Relaxed point defects in Mg4SnGe11Se24 (P2)

Each is one defect in a periodic cell, named by the atoms that it adds and removes. Nearby atoms may have rearranged, and its site needn't be the most stable one. Unless it was free, the lattice is the bulk crystal's, which may come from another functional.

Sn in place of one Mg atom (Ge22Mg7Se48Sn3, charge -2), relaxed in r2SCAN+rVV10:
80
Lattice="12.972 0 -0.8377 1.7329 11.2684 -6.8819 -1.7329 11.2684 6.8819" pbc="T T T"
Se 13.173 12.257 -6.901
Se 9.377 11.877 -5.765
Se 6.194 10.572 -5.45
Se 9.547 8.019 -4.85
Se 2.438 10.353 -4.305
Se 2.98 13.889 -4.318
Ge 10.038 10.2 -4.185
Ge 11.153 15.886 -4.057
Mg 7.447 6.757 -3.907
Ge 7.359 13.878 -3.804
Ge 4.732 10.182 -3.612
Se 12.343 10.373 -3.645
Ge 3.486 16.129 -3.632
Ge 0.963 8.364 -3.491
Mg 0.916 12.61 -3.446
Se 11.712 13.758 -3.314
Se 5.841 4.614 -3.035
Se 5.376 8.033 -2.958
Se 5.882 15.839 -3.021
Se 11.794 17.638 -2.542
Se 8.58 10.545 -2.326
Se 11.95 6.414 -2.102
Se 5.346 11.823 -1.971
Se 2.035 5.057 -1.902
Se 2.036 16.113 -1.619
Se 8.624 3.143 -1.379
Se 8.545 14.332 -1.418
Se 2.504 8.908 -1.255
Se 8.034 6.544 -1.244
Se 8.04 17.838 -1.23
Se 2.09 20.065 -0.933
Sn 12.967 9.797 -0.842
Se 1.538 12.246 -0.818
Ge 9.168 0.999 -0.676
Ge 9.169 12.21 -0.664
Ge 10.375 17.916 -0.651
Ge 10.28 6.786 -0.46
Mg 6.49 4.3 -0.422
Ge 2.699 6.782 -0.371
Ge 6.489 8.5 -0.417
Mg 6.49 15.637 -0.418
Ge 6.489 19.788 -0.418
Ge 3.811 0.992 -0.164
Ge 3.807 12.202 -0.173
Ge 2.606 17.923 -0.192
Sn 0.001 3.286 -0.005
Se 11.439 12.254 -0.019
Sn 0.003 14.676 0
Mg 0.002 21.368 0
Se 10.888 20.058 0.094
Se 4.946 6.544 0.408
Se 10.464 8.91 0.429
Se 4.937 17.838 0.394
Se 4.356 3.139 0.535
Se 4.429 14.329 0.572
Se 10.944 16.103 0.766
Se 10.942 5.052 1.062
Se 7.632 11.828 1.134
Se 1.04 6.401 1.286
Se 4.403 10.543 1.49
Se 1.18 17.637 1.693
Se 7.596 8.038 2.121
Se 7.133 4.613 2.194
Se 7.093 15.835 2.18
Se 1.264 13.759 2.478
Mg 12.063 12.61 2.611
Ge 12.011 8.366 2.651
Ge 8.244 10.186 2.774
Se 0.633 10.371 2.796
Ge 9.498 16.145 2.791
Ge 5.613 13.88 2.953
Mg 5.529 6.761 3.072
Ge 1.822 15.891 3.215
Ge 2.936 10.196 3.343
Se 10.538 10.357 3.468
Se 10.003 13.897 3.48
Se 3.426 8.017 4.014
Se 6.785 10.575 4.613
Se 3.599 11.87 4.925
Se -0.194 12.255 6.064

Sn in place of one Ge atom (Ge21Mg8Se48Sn3, charge +2), loosely relaxed in r2SCAN+rVV10:
80
Lattice="12.972 0 -0.8377 1.7329 11.2684 -6.8819 -1.7329 11.2684 6.8819" pbc="T T T"
Se 13.186 12.234 -6.945
Se 9.352 11.928 -5.73
Se 6.163 10.481 -5.62
Se 9.453 8.088 -4.773
Mg 13.761 12.337 -4.366
Se 2.334 10.187 -4.332
Ge 13.741 8.242 -4.243
Se 3.215 13.522 -4.159
Ge 9.931 10.259 -4.098
Ge 11.149 15.91 -4.057
Mg 7.281 7.043 -3.785
Ge 4.659 10.311 -3.818
Ge 7.374 13.829 -3.833
Ge 3.697 15.884 -3.635
Se 12.234 10.263 -3.441
Se 11.679 13.707 -3.443
Se 5.946 15.901 -2.994
Se 5.897 4.778 -2.912
Se 5.239 8.341 -2.752
Se 4.779 12.465 -2.633
Se 11.821 17.504 -2.376
Se 11.872 6.247 -2.317
Se 8.396 10.652 -2.272
Se 2.081 5.021 -2.014
Se 2.073 16.288 -1.954
Se 8.628 14.391 -1.384
Se 8.626 3.202 -1.321
Se 8.025 6.606 -1.196
Se 8.027 17.875 -1.225
Se 2.056 8.759 -0.966
Sn 12.802 14.369 -1.036
Se 2.058 20.038 -1.004
Se 1.412 12.163 -0.893
Mg 12.914 10.01 -0.84
Mg 12.909 21.246 -0.841
Ge 9.156 1.009 -0.646
Ge 9.088 12.248 -0.611
Ge 10.303 17.95 -0.57
Ge 10.31 6.701 -0.541
Ge 6.517 19.87 -0.392
Mg 6.471 4.374 -0.309
Ge 2.724 6.633 -0.303
Ge 6.657 8.618 -0.282
Mg 6.644 15.701 -0.346
Ge 2.734 17.926 -0.295
Ge 3.858 0.989 -0.226
Sn 0.083 3.135 -0.237
Se 11.369 12.188 0.01
Se 10.793 8.854 0.144
Se 10.785 20.093 0.147
Se 4.992 6.63 0.409
Se 4.994 17.939 0.468
Se 4.332 3.12 0.591
Se 4.373 14.821 0.596
Sn 3.198 12.691 0.793
Se 10.937 5.012 1.041
Se 10.938 16.277 1.035
Se 7.577 11.919 1.197
Se 1.256 6.12 1.535
Se 1.269 17.505 1.544
Se 4.368 10.583 1.59
Se 7.761 8.055 2.141
Se 7.132 4.676 2.25
Se 7.182 16.02 2.264
Ge 12.043 8.261 2.639
Se 0.664 10.192 2.618
Mg 12.092 12.31 2.567
Se 1.401 13.625 2.569
Ge 8.254 10.243 2.792
Ge 9.465 15.955 2.864
Mg 5.603 6.876 3.04
Ge 1.964 15.876 3.135
Ge 5.731 14.086 3.191
Ge 2.923 10.116 3.411
Se 10.547 10.27 3.447
Se 10.031 13.764 3.524
Se 3.464 7.974 4.095
Se 6.772 10.638 4.608
Se 3.643 11.858 4.895
Se -0.155 12.139 6.004

Sn in place of one Ge atom (Ge21Mg8Se48Sn3, charge -2), loosely relaxed in r2SCAN+rVV10:
80
Lattice="12.972 0 -0.8377 1.7329 11.2684 -6.8819 -1.7329 11.2684 6.8819" pbc="T T T"
Se 13.168 12.325 -6.938
Se 9.442 11.894 -5.652
Se 6.206 10.677 -5.391
Se 9.498 8.057 -4.917
Se 2.975 13.784 -4.433
Se 2.416 10.25 -4.252
Ge 7.096 13.97 -4.193
Ge 10.078 10.16 -4.113
Mg 7.405 6.897 -3.868
Ge 3.502 15.907 -3.67
Ge 4.703 10.247 -3.584
Mg 0.945 12.396 -3.483
Se 12.342 10.261 -3.351
Se 11.92 13.709 -3.41
Ge 0.866 8.31 -3.314
Se 5.887 4.676 -3.053
Se 5.777 15.934 -3.029
Se 5.271 8.091 -2.905
Se 11.784 6.395 -2.489
Sn 10.349 15.578 -2.546
Se 11.921 17.925 -2.416
Se 8.597 10.419 -2.264
Se 2.03 5.067 -1.993
Se 5.353 11.899 -1.979
Se 1.921 16.456 -1.986
Se 8.556 3.077 -1.436
Se 8.193 14.029 -1.408
Se 8.066 6.586 -1.267
Se 8.095 17.872 -1.292
Se 2.107 8.841 -0.927
Se 1.624 12.152 -0.861
Se 2.162 20.175 -0.879
Mg 12.957 21.386 -0.811
Mg 12.936 10.051 -0.719
Ge 9.153 0.951 -0.636
Sn 12.651 3.653 -0.616
Ge 9.181 12.073 -0.619
Ge 10.439 18.226 -0.617
Ge 6.515 19.838 -0.587
Ge 10.39 6.585 -0.508
Mg 6.531 4.41 -0.432
Ge 6.569 8.538 -0.43
Mg 6.445 15.698 -0.377
Ge 2.685 6.662 -0.324
Ge 2.683 17.985 -0.27
Ge 3.743 0.966 -0.208
Sn 0.177 14.398 -0.164
Ge 3.875 12.278 -0.146
Se 11.441 12.257 0.047
Se 10.877 8.745 0.238
Se 10.807 20.313 0.291
Se 4.299 3.197 0.353
Se 4.963 6.593 0.353
Se 4.979 17.897 0.37
Se 4.296 14.474 0.506
Se 10.854 16.314 0.845
Se 10.742 4.895 1.022
Se 7.663 11.756 1.179
Se 1.183 6.277 1.518
Se 4.462 10.601 1.476
Se 1.249 17.533 1.578
Se 7.748 7.972 2.045
Se 7.055 4.529 2.154
Se 7.145 15.936 2.205
Se 1.345 13.651 2.574
Se 0.654 10.314 2.692
Ge 11.99 8.302 2.847
Ge 8.272 10.111 2.806
Ge 9.484 15.964 2.767
Mg 5.622 6.733 2.965
Ge 5.644 13.929 3.056
Ge 1.871 15.832 3.16
Ge 2.94 10.242 3.283
Se 10.553 10.366 3.476
Mg -0.849 12.567 3.515
Se 9.971 13.829 3.493
Se 3.511 8.058 3.922
Se 6.768 10.536 4.621
Se 3.631 11.804 4.971
Se -0.246 12.274 6.111

Sn in place of one Ge atom (Ge21Mg8Se48Sn3, charge -4), relaxed in r2SCAN+rVV10:
80
Lattice="12.972 0 -0.8377 1.7329 11.2684 -6.8819 -1.7329 11.2684 6.8819" pbc="T T T"
Se 13.233 12.156 -6.883
Se 9.362 11.815 -5.869
Se 6.196 10.443 -5.563
Se 9.437 8.054 -4.765
Se 2.926 13.876 -4.452
Se 2.474 10.331 -4.3
Ge 10.066 10.244 -4.216
Ge 11.026 15.925 -4.126
Mg 7.287 6.698 -3.72
Ge 0.947 8.335 -3.674
Ge 4.813 10.2 -3.615
Se 11.635 13.73 -3.566
Ge 3.551 15.943 -3.581
Se 12.342 10.29 -3.532
Mg 0.901 12.525 -3.424
Ge 7.009 13.084 -3.429
Se 5.845 15.723 -3.095
Se 5.185 8.022 -2.868
Se 11.768 6.315 -2.38
Se 8.539 10.674 -2.397
Se 11.741 17.526 -2.444
Se 5.137 11.926 -2.066
Se 2.154 16.266 -1.708
Se 8.493 14.307 -1.469
Se 2.011 4.73 -1.338
Se 8.034 17.937 -1.257
Se 8.845 3.241 -1.216
Se 7.983 6.629 -1.155
Se 2.238 20.261 -1.184
Se 2.078 8.756 -1.019
Sn 12.79 14.477 -1.032
Sn 12.78 3.447 -0.794
Se 1.548 12.39 -0.832
Ge 9.258 1.039 -0.675
Ge 10.244 6.727 -0.575
Ge 9.126 12.231 -0.62
Ge 10.312 17.972 -0.586
Mg 6.555 4.267 -0.501
Mg 6.498 15.866 -0.501
Ge 3.872 0.899 -0.305
Ge 2.641 18.156 -0.303
Ge 6.437 19.853 -0.25
Ge 2.507 6.651 -0.115
Ge 6.213 8.623 -0.058
Mg 0.09 10.224 -0.099
Se 10.873 8.918 -0.006
Se 11.389 12.24 0.011
Se 10.864 20.162 0.028
Mg 0.129 21.348 -0.038
Se 4.863 6.481 0.425
Se 4.907 14.157 0.467
Se 4.913 17.91 0.514
Se 4.577 2.895 0.579
Se 7.539 11.747 1.069
Se 10.999 16.372 1.066
Se 10.995 5.27 1.192
Se 0.975 17.737 1.233
Se 4.5 10.287 1.401
Sn 2.92 12.763 1.488
Se 1.153 6.487 1.838
Se 7.725 8.031 2.104
Se 7.256 16.011 2.118
Se 7.07 4.588 2.162
Ge 12.096 8.427 2.405
Se 0.767 10.329 2.522
Se 0.82 14.323 2.587
Ge 8.29 10.212 2.752
Ge 5.902 13.961 2.851
Ge 9.491 15.906 2.852
Mg 5.596 6.671 3.006
Ge 3.108 9.907 3.226
Se 10.584 10.335 3.391
Mg -0.791 12.513 3.484
Se 9.965 13.715 3.46
Ge 1.792 16.499 3.458
Se 4.224 15.676 3.789
Se 3.504 7.823 4.14
Se 6.85 10.646 4.584
Se 3.599 11.75 4.74
Se -0.178 12.307 6.08

Sn in place of one Ge atom (Ge21Mg8Se48Sn3, charge -3, atomic moments summing to 0.7 μB), relaxed in r2SCAN+rVV10:
80
Lattice="12.972 0 -0.8377 1.7329 11.2684 -6.8819 -1.7329 11.2684 6.8819" pbc="T T T"
Se 13.228 12.205 -6.89
Se 9.363 11.84 -5.853
Se 6.186 10.474 -5.536
Se 9.43 8.057 -4.778
Se 2.954 13.834 -4.386
Se 2.457 10.331 -4.29
Ge 10.048 10.244 -4.215
Ge 11.058 15.948 -4.137
Mg 7.293 6.756 -3.714
Ge 4.789 10.211 -3.594
Ge 3.567 15.948 -3.605
Ge 0.949 8.361 -3.536
Se 12.321 10.313 -3.515
Se 11.637 13.751 -3.548
Mg 0.882 12.528 -3.432
Ge 6.968 13.062 -3.397
Se 5.85 15.735 -3.093
Se 5.952 4.466 -3.031
Se 5.172 8.027 -2.851
Se 11.77 6.331 -2.404
Se 8.526 10.67 -2.39
Se 11.745 17.553 -2.441
Se 5.144 11.904 -2.011
Se 2.131 16.293 -1.752
Se 2.019 5.02 -1.665
Se 8.469 14.279 -1.487
Se 8.778 3.238 -1.257
Se 7.992 6.617 -1.152
Se 8.035 17.942 -1.248
Sn 12.808 14.479 -1.057
Se 2.193 20.22 -1.13
Se 2.113 8.893 -0.989
Se 1.53 12.38 -0.853
Sn 12.955 3.287 -0.824
Ge 9.236 1.055 -0.683
Ge 10.265 6.718 -0.581
Ge 9.117 12.22 -0.608
Ge 10.315 17.969 -0.576
Mg 6.529 15.85 -0.501
Mg 6.537 4.267 -0.411
Ge 3.886 0.932 -0.28
Ge 2.673 18.117 -0.284
Ge 6.436 19.856 -0.259
Ge 2.595 6.761 -0.186
Ge 6.306 8.603 -0.103
Mg 0.045 10.242 -0.076
Se 10.865 8.907 0.018
Se 11.383 12.257 0.011
Mg 0.084 21.336 -0.021
Se 10.876 20.135 0.089
Se 4.905 6.507 0.437
Se 4.458 2.991 0.541
Se 4.802 14.265 0.477
Se 4.931 17.904 0.527
Se 10.962 16.309 1.03
Se 11.009 5.204 1.132
Se 7.532 11.765 1.091
Se 1.031 17.731 1.335
Sn 2.972 12.639 1.411
Se 4.541 10.246 1.464
Se 1.169 6.409 1.702
Se 7.747 8.028 2.111
Se 7.231 16.004 2.125
Se 7.087 4.603 2.204
Ge 12.112 8.399 2.413
Se 0.757 10.321 2.548
Se 0.858 14.217 2.573
Ge 8.283 10.212 2.762
Ge 5.847 13.954 2.803
Ge 9.476 15.91 2.853
Mg 5.603 6.704 3.028
Ge 3.094 9.899 3.262
Ge 1.849 16.309 3.301
Se 10.581 10.309 3.398
Mg -0.847 12.478 3.479
Se 9.945 13.719 3.47
Se 3.463 7.799 4.148
Se 6.852 10.632 4.603
Se 3.589 11.761 4.755
Se -0.174 12.272 6.064

Sn in place of one Se atom (Ge22Mg8Se47Sn3, charge +2), loosely relaxed in r2SCAN+rVV10:
80
Lattice="12.972 0 -0.8377 1.7329 11.2684 -6.8819 -1.7329 11.2684 6.8819" pbc="T T T"
Se 13.236 12.285 -6.892
Se 9.445 11.534 -5.979
Se 6.172 10.755 -5.356
Se 9.526 7.956 -4.781
Se 2.417 10.332 -4.273
Mg 13.833 12.491 -4.274
Se 3.19 13.83 -4.282
Ge 10.179 10.09 -4.193
Ge 5.9 13.558 -4.078
Ge 10.737 16.285 -4.116
Mg 7.371 6.817 -3.851
Sn 8.973 13.643 -3.91
Ge 3.599 16.09 -3.682
Ge 4.662 10.161 -3.556
Se 11.647 13.932 -3.497
Ge 0.922 8.35 -3.431
Se 12.384 10.318 -3.41
Se 5.861 4.637 -3.088
Se 5.909 16.026 -3.137
Se 5.244 8.008 -2.905
Se 8.623 11.102 -2.606
Se 11.802 6.277 -2.37
Se 11.896 17.576 -2.309
Se 2.084 5.118 -1.933
Se 2.091 16.358 -1.885
Se 5.358 11.661 -1.801
Se 8.616 3.191 -1.274
Se 8.063 17.892 -1.285
Se 8.048 6.537 -1.237
Se 8.722 14.515 -1.238
Se 2.218 8.881 -0.967
Se 2.141 20.167 -0.972
Sn 12.933 3.325 -0.947
Ge 9.269 1.019 -0.763
Se 1.512 12.271 -0.836
Sn 12.867 14.587 -0.796
Mg 12.955 21.302 -0.836
Ge 10.357 18.059 -0.588
Mg 6.415 4.362 -0.535
Ge 10.333 6.701 -0.518
Ge 6.544 8.514 -0.47
Ge 9.238 12.339 -0.549
Mg 6.469 15.674 -0.51
Ge 6.535 19.813 -0.372
Ge 3.759 0.99 -0.281
Ge 2.76 6.726 -0.273
Ge 2.714 18.024 -0.28
Ge 3.758 12.257 -0.125
Mg 0.063 10.025 0.039
Se 11.494 12.247 0.014
Se 10.811 8.909 0.069
Se 10.823 20.199 0.193
Se 4.282 3.198 0.407
Se 4.988 17.853 0.408
Se 5.065 6.567 0.463
Se 4.407 14.407 0.538
Se 7.628 11.751 1.068
Se 10.981 16.448 1.12
Se 10.894 5.159 1.175
Se 1.199 6.374 1.507
Se 4.423 10.622 1.51
Se 1.209 17.587 1.525
Se 7.8 7.98 2.048
Se 7.144 15.911 2.141
Se 1.267 13.769 2.487
Ge 12.083 8.361 2.613
Se 0.654 10.342 2.629
Ge 8.348 10.161 2.723
Ge 9.414 15.932 2.843
Ge 5.636 13.911 2.938
Mg 5.564 7.15 3.055
Ge 1.842 15.918 3.145
Ge 2.917 10.241 3.305
Se 10.593 10.328 3.43
Mg -0.854 12.547 3.452
Se 9.95 13.763 3.523
Se 3.427 8.101 4.064
Se 6.841 10.651 4.493
Se 3.619 11.877 4.907
Se -0.241 12.251 6.046

Sn in place of one Se atom (Ge22Mg8Se47Sn3, charge +4), loosely relaxed in r2SCAN+rVV10:
80
Lattice="12.972 0 -0.8377 1.7329 11.2684 -6.8819 -1.7329 11.2684 6.8819" pbc="T T T"
Se 13.204 12.26 -6.865
Se 9.446 11.949 -5.602
Se 6.158 10.641 -5.238
Se 9.467 8.051 -4.86
Mg 13.814 12.528 -4.271
Se 3.093 13.706 -4.304
Se 2.386 10.334 -4.227
Ge 10.019 10.178 -4.082
Ge 3.551 15.938 -3.868
Mg 7.369 6.925 -3.803
Ge 6.406 13.516 -3.579
Se 11.789 14.179 -3.555
Ge 4.623 10.081 -3.51
Ge 12.771 16.314 -3.532
Se 12.303 10.366 -3.427
Ge 0.905 8.388 -3.34
Se 5.856 4.655 -3.157
Se 5.783 16.036 -3.103
Se 5.164 7.924 -2.855
Se 11.842 6.389 -2.504
Se 11.904 18.127 -2.303
Se 8.54 10.404 -2.233
Se 8.387 14.237 -1.863
Se 2.144 16.257 -1.859
Se 2.102 5.117 -1.845
Se 5.356 11.575 -1.748
Se 8.005 17.912 -1.366
Mg 6.006 2.88 -1.343
Se 8.586 3.107 -1.169
Se 8.066 6.487 -1.151
Se 2.217 8.923 -0.906
Se 2.127 20.268 -0.928
Ge 9.067 12.244 -0.791
Se 1.497 12.293 -0.811
Mg 12.905 21.327 -0.794
Ge 10.347 6.905 -0.719
Ge 9.204 0.888 -0.579
Mg 6.625 15.737 -0.539
Ge 10.244 18.02 -0.529
Ge 6.485 8.464 -0.392
Ge 6.436 19.84 -0.404
Ge 2.803 6.768 -0.231
Ge 2.617 18.163 -0.154
Sn 0.077 3.241 -0.059
Ge 3.746 12.245 -0.137
Se 11.34 12.304 -0.068
Ge 3.689 0.991 0.035
Mg 0.026 10.113 -0.017
Se 10.876 8.97 0.171
Se 10.78 20.143 0.235
Sn 0.025 14.483 0.263
Se 4.407 14.467 0.381
Se 4.901 17.872 0.426
Se 5.061 6.468 0.453
Se 4.439 3.144 0.614
Se 10.867 5.085 0.889
Se 10.775 16.18 0.906
Se 7.628 11.95 1.106
Sn 8.286 4.208 1.324
Se 1.16 6.36 1.486
Se 4.451 10.793 1.632
Se 1.073 17.575 1.555
Se 7.757 8.086 2.057
Se 7.11 15.993 2.103
Ge 5.578 13.93 2.542
Ge 12.096 8.495 2.583
Se 0.611 10.44 2.601
Mg 11.988 12.564 2.575
Se 1.261 13.78 2.62
Ge 8.265 10.267 2.749
Ge 9.381 15.938 2.833
Mg 5.464 7.224 2.952
Ge 1.82 15.995 3.204
Ge 2.864 10.276 3.315
Se 10.542 10.39 3.446
Se 9.892 13.799 3.578
Se 3.33 8.112 4.018
Se 6.763 10.635 4.584
Se 3.551 11.659 5.209
Se -0.23 12.23 6.058

Sn in place of one Se atom (Ge22Mg8Se47Sn3, charge -2), loosely relaxed in r2SCAN+rVV10:
80
Lattice="12.972 0 -0.8377 1.7329 11.2684 -6.8819 -1.7329 11.2684 6.8819" pbc="T T T"
Se 13.185 12.275 -6.899
Se 9.378 11.822 -5.807
Se 6.173 10.524 -5.429
Se 9.45 8.039 -4.879
Ge 13.804 8.36 -4.315
Se 2.405 10.328 -4.27
Ge 10.02 10.185 -4.166
Se 2.919 13.937 -4.249
Ge 11.218 15.824 -4.102
Mg 7.353 6.806 -3.916
Ge 7.437 13.895 -3.866
Ge 4.693 10.254 -3.582
Se 12.293 10.302 -3.435
Mg 0.917 12.529 -3.44
Se 11.683 13.629 -3.427
Ge 3.424 16.203 -3.398
Se 5.936 15.793 -3.116
Se 5.836 4.644 -3.043
Se 5.348 8.13 -2.791
Sn 12.034 18.007 -2.817
Se 11.758 6.314 -2.485
Se 8.529 10.543 -2.333
Se 5.295 11.925 -1.992
Se 2.109 5.032 -1.79
Se 8.552 3.094 -1.457
Se 8.674 14.346 -1.352
Se 1.338 16.366 -1.442
Se 8.043 6.535 -1.269
Se 8.035 17.852 -1.196
Se 2.229 8.953 -1.053
Se 2.075 20.124 -0.957
Se 1.493 12.281 -0.807
Sn 12.674 14.454 -0.791
Mg 12.942 21.395 -0.83
Ge 9.189 0.971 -0.698
Ge 9.147 12.176 -0.671
Ge 10.348 6.627 -0.605
Ge 10.411 17.966 -0.614
Ge 6.544 8.505 -0.465
Mg 6.499 15.606 -0.549
Ge 6.423 19.756 -0.469
Mg 6.46 4.325 -0.432
Ge 2.68 6.811 -0.271
Ge 3.846 0.939 -0.175
Ge 3.772 12.269 -0.175
Ge 2.457 17.988 -0.117
Mg 0.068 10.017 -0.013
Se 10.861 8.798 0.112
Se 11.389 12.054 0.056
Sn 0.12 3.331 0.164
Se 10.836 20.153 0.197
Se 4.837 17.791 0.344
Se 4.981 6.601 0.414
Se 4.345 14.439 0.466
Se 4.394 3.07 0.566
Se 10.928 4.835 0.84
Se 7.619 11.745 1.11
Se 10.927 16.321 1.097
Se 1.102 6.339 1.371
Se 4.471 10.605 1.441
Se 1.245 17.86 1.924
Se 7.18 4.562 2.12
Se 7.104 15.879 2.124
Se 7.921 7.916 2.269
Se 1.26 13.826 2.467
Se 0.73 10.423 2.583
Ge 8.364 10.17 2.764
Ge 9.392 15.848 2.846
Ge 5.589 13.916 2.974
Mg 5.657 6.687 3.072
Ge 1.787 15.946 3.246
Ge -0.794 8.372 3.32
Ge 2.997 10.19 3.266
Se 10.651 10.34 3.406
Mg -0.85 12.595 3.485
Se 9.929 13.707 3.528
Se 3.48 8.003 3.917
Se 6.853 10.553 4.568
Se 3.63 11.831 4.901
Se -0.157 12.255 6.077

Sn in place of one Se atom (Ge22Mg8Se47Sn3, charge -4), loosely relaxed in r2SCAN+rVV10:
80
Lattice="12.972 0 -0.8377 1.7329 11.2684 -6.8819 -1.7329 11.2684 6.8819" pbc="T T T"
Se 13.172 12.204 -6.91
Se 9.391 11.96 -5.88
Se 6.248 10.571 -5.496
Se 9.441 8.107 -4.818
Se 3.005 13.684 -4.457
Ge 13.828 8.269 -4.372
Se 2.444 10.271 -4.264
Mg 13.785 12.421 -4.301
Ge 7.377 13.851 -4.066
Ge 9.799 10.359 -3.975
Ge 11.124 15.779 -4.039
Mg 7.415 6.773 -3.919
Ge 4.762 10.199 -3.67
Ge 3.594 15.802 -3.73
Se 12.322 10.169 -3.537
Se 11.679 13.648 -3.339
Se 5.845 4.6 -3.114
Se 5.875 15.842 -3.076
Se 5.27 8.024 -2.975
Se 11.688 6.293 -2.371
Se 11.789 17.462 -2.435
Se 5.404 11.893 -2.098
Se 2.092 16.226 -1.964
Se 8.719 3.224 -1.503
Se 8.575 10.143 -1.405
Se 8.544 14.351 -1.377
Se 1.992 4.595 -1.33
Se 7.885 6.555 -1.26
Se 8.066 17.843 -1.308
Se 2.262 20.209 -1.219
Se 2.186 8.608 -1.093
Se 1.657 12.36 -0.881
Sn 12.781 3.423 -0.793
Ge 9.166 1.065 -0.705
Mg 6.482 4.319 -0.552
Ge 10.169 6.786 -0.571
Ge 10.344 17.957 -0.602
Ge 6.314 8.574 -0.481
Mg 6.466 15.661 -0.463
Ge 2.717 17.984 -0.477
Ge 6.546 19.874 -0.534
Ge 9.003 12.308 -0.412
Mg 0.302 10.209 -0.295
Ge 3.936 1.023 -0.247
Ge 3.948 12.207 -0.198
Ge 2.536 6.517 -0.113
Se 11.34 12.244 -0.018
Se 10.9 20.126 0.032
Mg 0.142 21.378 0.041
Sn 0.085 14.59 0.207
Se 4.973 17.901 0.302
Se 4.866 6.466 0.395
Sn 10.344 9.292 0.475
Se 4.414 14.379 0.5
Se 4.405 3.157 0.608
Se 10.822 5.038 1.019
Se 10.977 16.336 1.071
Se 1.156 17.559 1.165
Se 4.426 10.497 1.34
Se 7.658 12.154 1.526
Se 1.203 6.421 1.844
Se 7.768 8.135 2.008
Se 7.117 4.624 2.124
Se 7.155 15.866 2.136
Se 0.389 9.972 2.233
Se 1.27 13.786 2.588
Ge 12.046 8.392 2.791
Ge 9.425 15.888 2.839
Mg 5.606 6.816 2.947
Ge 8.253 10.27 2.871
Ge 5.586 13.917 3.126
Ge 2.849 10.474 3.296
Mg -0.746 12.371 3.356
Ge 1.639 16.131 3.353
Se 10.129 13.771 3.525
Se 10.558 10.413 3.583
Se 3.711 8.242 3.936
Se 6.766 10.575 4.661
Se 3.908 12.025 5.054
Se -0.091 12.236 6

Sn in place of one Se atom (Ge22Mg8Se47Sn3, charge -1, atomic moments summing to 0.7 μB), relaxed in r2SCAN+rVV10:
80
Lattice="12.972 0 -0.8377 1.7329 11.2684 -6.8819 -1.7329 11.2684 6.8819" pbc="T T T"
Se 13.163 12.261 -6.912
Se 9.373 11.845 -5.76
Se 6.156 10.574 -5.412
Se 9.464 8.042 -4.857
Ge 13.793 8.329 -4.292
Se 2.393 10.302 -4.261
Mg 13.835 12.482 -4.295
Se 2.942 13.79 -4.321
Ge 10.024 10.188 -4.147
Ge 11.17 15.822 -4.116
Mg 7.382 6.807 -3.879
Ge 7.303 13.883 -3.861
Ge 4.672 10.284 -3.574
Ge 3.423 15.997 -3.575
Se 12.3 10.29 -3.424
Se 11.687 13.659 -3.393
Se 5.84 4.657 -3.029
Se 5.837 15.854 -3.044
Sn 11.856 18.088 -2.907
Se 5.303 8.118 -2.83
Se 11.781 6.328 -2.482
Se 8.54 10.55 -2.314
Se 5.322 11.902 -1.944
Se 2.093 5.059 -1.832
Se 1.728 16.304 -1.656
Se 8.536 3.098 -1.428
Se 8.592 14.338 -1.365
Se 8.037 6.535 -1.247
Se 8.001 17.848 -1.181
Se 2.191 8.937 -1.019
Se 2.114 20.125 -0.955
Se 1.515 12.278 -0.824
Sn 12.855 14.484 -0.845
Mg 12.953 21.36 -0.818
Ge 9.154 0.973 -0.678
Ge 9.151 12.194 -0.657
Ge 10.35 6.647 -0.607
Ge 6.492 8.53 -0.592
Ge 10.374 17.979 -0.628
Mg 6.488 15.626 -0.464
Mg 6.438 4.323 -0.408
Ge 6.461 19.796 -0.448
Ge 2.689 6.794 -0.264
Ge 3.817 0.977 -0.166
Ge 2.574 17.976 -0.188
Ge 3.785 12.283 -0.143
Sn 0.035 3.264 0.041
Mg 0.041 10.055 0.011
Se 11.42 12.169 0.02
Se 10.871 8.799 0.145
Se 10.829 20.149 0.209
Se 4.988 6.622 0.411
Se 4.9 17.833 0.384
Se 4.346 14.445 0.518
Se 4.326 3.125 0.565
Se 10.896 4.832 0.832
Se 10.92 16.295 1.035
Se 7.64 11.706 1.134
Se 1.141 6.341 1.457
Se 4.462 10.615 1.462
Se 1.221 17.76 1.76
Se 7.107 4.529 2.154
Se 7.11 15.882 2.165
Se 7.992 7.877 2.369
Se 1.283 13.801 2.495
Se 0.729 10.424 2.6
Ge 8.397 10.173 2.811
Ge 9.411 15.883 2.819
Ge 5.577 13.909 3.004
Mg 5.649 6.718 3.076
Ge 1.804 15.944 3.221
Ge 2.992 10.224 3.292
Ge -0.746 8.351 3.385
Se 10.678 10.352 3.426
Mg -0.847 12.597 3.458
Se 9.938 13.73 3.514
Se 3.503 8.045 3.951
Se 6.837 10.557 4.577
Se 3.626 11.867 4.93
Se -0.177 12.23 6.058
